Relaxed crystal structures

Ag7NbS6 (Pc), relaxed in HSE06:
{"group": "Pc", "cell": {"a": 7.779, "b": 7.37, "c": 13.448, "beta": 126.57}, "sites": [["Ag", "2a", 0, 0.0214, 0], ["Ag", "2a", 0.2041, 0.4007, 0.798], ["Ag", "2a", 0.3364, 0.4627, 0.628], ["Ag", "2a", 0.4341, 0.1343, 0.2149], ["Ag", "2a", 0.4228, 0.0545, 0.9814], ["Ag", "2a", 0.7316, 0.2042, 0.7282], ["Ag", "2a", 0.818, 0.3936, 0.9436], ["Nb", "2a", 0.7012, 0.2425, 0.4955], ["S", "2a", 0.1945, 0.2784, -0.01], ["S", "2a", 0.3354, 0.2477, 0.367], ["S", "2a", 0.4674, 0.2197, 0.7757], ["S", "2a", 0.8279, 0.2612, 0.3774], ["S", "2a", 0.8105, 0.5124, 0.1247], ["S", "2a", 0.8289, -0.0143, 0.6191]]}

AgIrS2 (R3m), relaxed in HSE06:
{"group": "R3m", "cell": {"a": 3.589, "c": 19.889}, "sites": [["Ir", "3a", 0, 0, 0], ["Ag", "3a", 0, 0, 0.154], ["S", "3a", 0, 0, 0.2762], ["S", "3a", 0, 0, 0.7267]]}

AgIrS2 (R-3m), relaxed in HSE06:
{"group": "R-3m", "cell": {"a": 3.581, "c": 21.21}, "sites": [["Ag", "3a", 0, 0, 0], ["Ir", "3b", 0, 0, 0.5], ["S", "6c", 0, 0, 0.1124]]}

AgSbS2 (Cm), relaxed in HSE06:
{"group": "Cm", "cell": {"a": 7.465, "b": 3.906, "c": 7.053, "beta": 113.96}, "sites": [["Sb", "2a", 0.047, 0, 0], ["Ag", "2a", 0.603, 0, 0.5008], ["S", "2a", 0.7485, 0, 0.2353], ["S", "2a", 0.2124, 0, 0.7623]]}

AgIr2S4 (C2/m), relaxed in HSE06:
{"group": "I2/m", "cell": {"a": 10.717, "b": 3.56, "c": 12.589, "beta": 100.09}, "sites": [["Ir", "4i", 0.6697, 0, 0.6304], ["Ir", "4i", 0.168, 0, 0.8455], ["Ag", "4i", 1.0306, 0, 0.4008], ["S", "4i", 0.0275, 0, 0.0915], ["S", "4i", 0.7367, 0, 0.4619], ["S", "4i", 0.6828, 0, 0.8204], ["S", "4i", 0.3647, 0, 0.7863]]}

AgIr3S6 (C2/m), relaxed in HSE06:
{"group": "C2/m", "cell": {"a": 13.903, "b": 3.581, "c": 16.449, "beta": 110.6}, "sites": [["Ir", "2a", 0, 0, 0], ["Ir", "2c", 0, 0, 0.5], ["Ir", "4i", 0.7941, 0, 0.0993], ["Ir", "4i", 0.4158, 0, 0.2999], ["Ag", "4i", 0.2093, 0, 0.3956], ["S", "4i", 0.1814, 0, 0.0349], ["S", "4i", 0.7951, 0, 0.2459], ["S", "4i", 0.3913, 0, 0.4324], ["S", "4i", 0.9711, 0, 0.6346], ["S", "4i", 0.5961, 0, 0.8457], ["S", "4i", 0.5248, 0, 0.1002]]}

Ag3Ir7S12 (C2/m), relaxed in HSE06:
{"group": "C2/m", "cell": {"a": 6.131, "b": 10.62, "c": 12.712, "beta": 99.6}, "sites": [["Ir", "2a", 0, 0, 0], ["Ir", "4i", 0.0821, 0, 0.2377], ["Ir", "8j", 0.0722, 0.3331, 0.2096], ["Ag", "2d", 0, 0.5, 0.5], ["Ag", "4h", 0, 0.2023, 0.5], ["S", "4i", 0.7382, 0, 0.1232], ["S", "8j", 0.1944, 0.1519, 0.1234], ["S", "4i", 0.4634, 0, 0.31], ["S", "8j", 0.9289, 0.1791, 0.31]]}

AgRhS2 (R-3m), relaxed in HSE06:
{"group": "R-3m", "cell": {"a": 3.544, "c": 21.335}, "sites": [["Ag", "3a", 0, 0, 0], ["Rh", "3b", 0, 0, 0.5], ["S", "6c", 0, 0, 0.1115]]}

Ag3Ir5S9 (P-31m), relaxed in HSE06:
{"group": "P-31m", "cell": {"a": 6.152, "c": 19.609}, "sites": [["Ir", "1a", 0, 0, 0], ["Ir", "2e", 0, 0, 0.1517], ["Ir", "4h", "1/3", "2/3", 0.1335], ["Ir", "1b", 0, 0, 0.5], ["Ir", "2d", "1/3", "2/3", 0.5], ["Ag", "6k", 0.6301, 0, 0.3191], ["S", "6k", 0.3037, 0, 0.0788], ["S", "6k", 0.6425, 0, 0.1974], ["S", "6k", 0.6657, 0, 0.4405]]}

Ag3Ir7S12 (P-31m), no spin, relaxed in HSE06:
{"group": "P-31m", "cell": {"a": 6.148, "c": 12.757}, "sites": [["Ir", "1a", 0, 0, 0], ["Ir", "6k", 0.6719, 0, 0.2236], ["S", "6k", 0.3036, 0, 0.1232], ["S", "2e", 0, 0, 0.3101], ["S", "4h", "1/3", "2/3", 0.3138], ["Ag", "1b", 0, 0, 0.5], ["Ag", "2d", "1/3", "2/3", 0.5]]}

Ag3Ir5S9 (C2/m), relaxed in HSE06:
{"group": "C2/m", "cell": {"a": 6.153, "b": 10.657, "c": 19.711, "beta": 95.97}, "sites": [["Ir", "2a", 0, 0, 0], ["Ir", "4i", 0.0506, 0, 0.1517], ["Ir", "8j", 0.0445, 0.3333, 0.1335], ["Ir", "2d", 0, 0.5, 0.5], ["Ir", "4h", 0, 0.1671, 0.5], ["Ag", "4i", 0.7338, 0, 0.3191], ["Ag", "8j", 0.2928, 0.1865, 0.3191], ["S", "4i", 0.3298, 0, 0.0788], ["S", "8j", 0.8745, 0.1518, 0.0788], ["S", "4i", 0.7081, 0, 0.1974], ["S", "8j", 0.2447, 0.1789, 0.1974], ["S", "4i", 0.812, 0, 0.4404], ["S", "8j", 0.3142, 0.1674, 0.4405]]}

Ag9Ir13S24 (P-31m), relaxed in HSE06:
{"group": "P-31m", "cell": {"a": 6.165, "c": 26.676}, "sites": [["Ir", "1a", 0, 0, 0], ["Ir", "2e", 0, 0, 0.1114], ["Ir", "4h", "1/3", "2/3", 0.0979], ["Ir", "6k", 0.3337, 0, 0.367], ["Ag", "6k", 0.6277, 0, 0.2342], ["Ag", "1b", 0, 0, 0.5], ["Ag", "2d", "1/3", "2/3", 0.5], ["S", "6k", 0.3034, 0, 0.0579], ["S", "6k", 0.6422, 0, 0.1448], ["S", "6k", 0.6652, 0, 0.3234], ["S", "2e", 0, 0, 0.4106], ["S", "4h", "1/3", "2/3", 0.4105]]}

Ag3Ir5S9 (R-3), relaxed in HSE06:
{"group": "R-3", "cell": {"a": 6.153, "c": 58.809}, "sites": [["Ir", "3a", 0, 0, 0], ["Ir", "6c", 0, 0, 0.0506], ["Ir", "6c", 0, 0, 0.3778], ["Ir", "6c", 0, 0, 0.7111], ["Ir", "6c", 0, 0, 0.1661], ["Ir", "3b", 0, 0, 0.5], ["Ag", "18f", 0.6256, 0.0041, 0.1064], ["S", "18f", 0.3034, -0.0002, 0.0263], ["S", "18f", 0.6423, 0.0003, 0.0658], ["S", "18f", 0.6631, 0.0027, 0.1468]]}

Ag3Ir5S9 (P31m), relaxed in HSE06:
{"group": "P31m", "cell": {"a": 6.16, "c": 19.711}, "sites": [["Ir", "1a", 0, 0, 0], ["Ir", "1a", 0, 0, 0.8497], ["Ir", "2b", "1/3", "2/3", 0.8679], ["Ir", "3c", 0.672, 0, 0.1448], ["Ir", "3c", 0.6662, 0, 0.5035], ["Ag", "1a", 0, 0, 0.3228], ["Ag", "2b", "1/3", "2/3", 0.3236], ["Ag", "3c", 0.373, 0, 0.6833], ["S", "3c", 0.6966, 0, 0.9221], ["S", "3c", 0.3579, 0, 0.8044], ["S", "3c", 0.3033, 0, 0.0799], ["S", "1a", 0, 0, 0.2006], ["S", "2b", "1/3", "2/3", 0.2029], ["S", "1a", 0, 0, 0.4443], ["S", "2b", "1/3", "2/3", 0.4445], ["S", "3c", 0.3349, 0, 0.5626]]}

Ag3Ir5S9 (C2/m), relaxed in HSE06:
{"group": "C2/m", "cell": {"a": 18.459, "b": 3.554, "c": 19.468, "beta": 90.29}, "sites": [["Ir", "2a", 0, 0, 0], ["Ir", "4i", 0.0043, 0, 0.1467], ["Ir", "4i", 0.6667, 0, 0.1317], ["Ir", "4i", 0.3328, 0, 0.1299], ["Ir", "2c", 0, 0, 0.5], ["Ir", "4i", 0.333, 0, 0.5002], ["Ag", "4i", 0.8815, 0, 0.3171], ["Ag", "4i", 0.5582, 0, 0.3206], ["Ag", "4i", 0.2271, 0, 0.3144], ["S", "4i", 0.105, 0, 0.0762], ["S", "4i", 0.4471, 0, 0.0696], ["S", "4i", 0.7772, 0, 0.0684], ["S", "4i", 0.8864, 0, 0.1949], ["S", "4i", 0.5592, 0, 0.1996], ["S", "4i", 0.225, 0, 0.1893], ["S", "4i", 0.8879, 0, 0.44], ["S", "4i", 0.5557, 0, 0.4413], ["S", "4i", 0.2221, 0, 0.439]]}
